Relaxed surfaces of SnGaClS3 (R-3)

Miller indices refer to the conventional cell with roughly a = 6.4 Å, c = 26.5 Å. A slab's termination, or an adsorbate's site, needn't be the most stable one. Unless it was free, the lattice is the bulk crystal's, which may come from another functional.

A (0001) slab (4 Cl, 4 Ga, 12 S and 4 Sn atoms), relaxed in r2SCAN+rVV10:
24
Lattice="6.3112 0 0 -3.1556 5.4657 0 0 0 31.4902" pbc="T T F"
Cl 0 0 7.13
Ga 0 0 9.267
S -1.121 1.955 9.798
S 2.023 3.517 9.798
S -0.902 5.459 9.798
Sn 3.156 1.822 11.332
Sn 0 3.644 11.359
S 4.058 0.009 12.893
S 1.135 1.947 12.893
S 4.275 3.51 12.893
Ga 0 0 13.413
Cl 0 0 15.557
Cl 0 3.644 15.933
Ga 0 3.644 18.077
S 2.037 0.134 18.597
S 5.177 1.697 18.597
S 2.254 3.635 18.597
Sn 0 0 20.132
Sn 3.156 1.822 20.158
S 4.288 0.126 21.692
S 1.121 1.689 21.692
S 4.058 3.651 21.692
Ga 0 3.644 22.224
Cl 0 3.644 24.36

A (2-1-16) slab (10 Cl, 10 Ga, 30 S and 10 Sn atoms), relaxed in r2SCAN+rVV10:
60
Lattice="10.9314 0 0 3.6438 10.8117 0 0 0 29.4506" pbc="T T F"
Cl 10.872 1.252 6.66
Ga 10.679 0.853 8.752
S 9.353 9.197 9.091
S 13.266 9.629 9.107
S 5.392 1.679 9.52
S 5.758 8.754 9.53
S 1.832 1.582 9.587
S 8.888 2.061 9.641
Cl 5.627 5.207 9.689
Sn 7.358 0.01 9.803
Sn 7.383 10.505 9.872
Ga 3.9 9.125 10.773
Ga 5.473 3.474 10.936
Cl 3.325 7.364 11.847
S 10.959 3.597 11.976
Sn 1.837 1.774 12.127
S 3.496 3.713 12.107
Cl 10.673 7.017 12.136
Sn 9.155 1.841 12.205
S 7.396 3.681 12.245
S 11.17 10.642 12.268
S 7.233 10.655 12.335
S 0.043 0.023 12.387
Ga 5.561 0.151 13.473
Ga 10.881 5.355 13.484
S 5.477 5.454 14.502
S 1.975 1.811 14.698
Sn 3.63 3.728 14.659
S 1.903 5.637 14.685
Cl 5.321 8.921 14.675
S 9.028 1.731 14.766
Sn 7.301 3.64 14.791
S 8.956 5.557 14.753
Cl 9.254 9.259 14.775
S 5.455 1.914 14.949
Ga 10.982 2.014 15.967
Ga 5.371 7.217 15.978
S 10.888 7.345 17.064
S 7.342 7.525 17.116
S 3.535 3.687 17.205
Sn 12.708 5.528 17.245
S 3.405 7.538 17.182
Cl 0.259 0.351 17.315
S 7.435 3.655 17.343
Sn 9.094 5.595 17.323
S 10.904 3.772 17.475
Cl 7.606 0.004 17.604
Ga 5.458 3.895 18.514
Ga 10.675 9.055 18.677
Sn 3.574 7.358 19.647
Sn 7.192 7.675 19.578
Cl 5.304 2.161 19.762
S 2.044 5.308 19.81
S 5.539 5.689 19.931
S 9.1 5.786 19.863
S 8.817 9.426 19.92
S 12.241 8.551 20.343
S 5.222 8.983 20.359
Ga 11.184 6.515 20.699
Cl 10.99 6.116 22.791

A (11-26) slab (10 Cl, 10 Ga, 30 S and 10 Sn atoms), relaxed in r2SCAN+rVV10 with the first 26 atoms held:
60
Lattice="10.9314 0 0 3.6438 10.8117 0 0 0 29.4506" pbc="T T F"
Sn 9.109 8.71 12.149
Sn 5.466 8.749 12.177
Cl 7.288 3.464 12.264
S 5.344 6.296 12.896
S 9.247 6.28 12.917
S 12.738 6.156 13.089
Ga 12.753 10.411 13.372
Ga 7.288 5.205 13.516
S 7.303 9.46 13.799
S 3.766 9.321 13.993
S 10.794 9.336 13.971
Cl 9.109 1.34 14.624
Sn 3.644 6.868 14.711
Sn 10.931 6.907 14.739
Cl 1.822 1.622 14.827
S 3.781 4.438 15.48
S 10.809 4.454 15.458
S 7.272 4.314 15.651
Ga 7.288 8.569 15.934
Ga 1.822 3.363 16.078
S 12.769 7.618 16.361
S 5.328 7.494 16.533
S 9.232 7.479 16.555
Cl 7.288 10.31 17.186
Sn 9.109 5.026 17.274
Sn 5.466 5.064 17.301
Cl 7.918 7.576 7.105
S 5.244 10.02 7.662
S 12.573 10.685 7.99
Ga 7.148 9.068 8.43
S 4.987 0.072 8.457
Sn 3.619 10.26 9.44
Cl 12.365 5.307 9.678
Sn 10.915 10.556 9.774
Cl 3.833 3.071 10.249
Ga 3.934 0.944 10.33
S 3.733 7.947 10.346
S 10.73 8.135 10.267
S 7.248 7.992 10.53
Ga 12.659 7.009 10.942
S 1.811 0.307 11.174
S 9.25 0.421 11.252
S 5.711 0.409 11.72
S 5.22 2.553 17.731
S 1.681 2.541 18.199
S 9.12 2.655 18.276
Ga 12.848 6.766 18.508
S 7.327 5.782 18.921
Ga 6.998 2.019 19.12
S 10.842 5.827 19.105
S 3.845 5.639 19.184
Cl 10.742 10.703 19.202
Sn 3.66 3.218 19.677
Cl 13.141 8.468 19.773
Sn 10.956 3.514 20.011
S 5.945 2.891 20.993
Ga 7.427 4.706 21.021
S 2.002 3.089 21.46
S 9.332 3.754 21.789
Cl 6.658 6.198 22.346

A (11-23) slab (8 Cl, 8 Ga, 24 S and 8 Sn atoms), relaxed in r2SCAN+rVV10 with the first 16 atoms held:
48
Lattice="9.5047 0 0 2.0954 10.7287 0 0 0 26.3826" pbc="T T F"
Ga 3.401 1.192 11.006
Sn 5.99 4.399 11.698
Sn 6.733 7.967 11.715
Ga 7.227 0.445 12.407
Cl 9.208 0.058 13.133
S 3.878 4.671 13.105
S 7.489 5.947 13.079
S 4.635 8.501 13.079
Cl 1.42 7.148 13.25
S 3.139 1.259 13.304
S 6.75 2.535 13.278
S 8.088 9.434 13.303
Ga 3.401 6.761 13.975
Sn 4.638 2.807 14.684
Sn 5.99 9.968 14.668
Ga 7.227 6.014 15.377
Cl 4.02 6.144 6.928
S 6.972 8.169 7.011
S 6.119 0.866 7.163
S 7.251 4.645 7.564
Ga 5.845 6.466 7.991
Cl 1.264 5.25 8.549
Sn 7.889 9.641 8.682
Sn 6.757 2.426 8.912
Ga 8.74 5.433 9.17
S 7.457 0.277 10.146
S 4.617 2.969 10.062
S 5.871 9.855 10.127
Cl 1.455 1.696 10.232
S 8.735 7.578 10.168
S 5.263 6.427 10.288
S 8.204 3.703 10.622
S 2.424 3.503 15.761
S 5.365 0.779 16.095
Cl 9.173 5.51 16.151
S 3.171 6.929 16.237
S 3.988 10.357 16.215
S 6.01 4.237 16.321
S 6.852 8.08 16.256
Ga 1.888 1.773 17.213
Sn 3.871 4.78 17.47
Sn 4.834 8.293 17.701
Cl 9.364 1.956 17.833
Ga 4.783 0.74 18.391
S 3.377 2.561 18.819
S 4.509 6.34 19.22
S 5.751 9.765 19.372
Cl 6.608 1.062 19.454

A (0001) slab (6 Cl, 6 Ga, 18 S and 6 Sn atoms), relaxed in r2SCAN+rVV10 with the first 14 atoms held:
36
Lattice="6.3112 0 0 -3.1556 5.4657 0 0 0 40.2687" pbc="T T F"
Cl 0 0 15.572
Cl 0 3.644 15.919
Ga 0 3.644 18.063
S 2.042 0.138 18.586
S 5.171 1.7 18.586
S 2.254 3.628 18.586
Sn 0 0 20.11
Sn 3.156 1.822 20.158
S 4.296 0.122 21.683
S 1.113 1.684 21.683
S 4.058 3.659 21.683
Ga 0 3.644 22.206
Cl 0 3.644 24.35
Cl 3.156 1.822 24.697
Cl 0 0 7.14
Ga 0 0 9.276
S -1.121 1.955 9.807
S 2.023 3.517 9.807
S -0.902 5.459 9.807
Sn 3.156 1.822 11.343
Sn 0 3.644 11.366
S 4.058 0.009 12.902
S 1.134 1.947 12.902
S 4.275 3.51 12.902
Ga 0 0 13.428
Ga 3.156 1.822 26.841
S -0.903 1.813 27.366
S 2.037 3.777 27.366
S -1.134 5.341 27.366
Sn 0 0 28.926
Sn 0 3.644 28.903
S 0.902 1.828 30.461
S -2.023 3.77 30.461
S 1.121 5.333 30.461
Ga 3.156 1.822 30.992
Cl 3.156 1.822 33.129
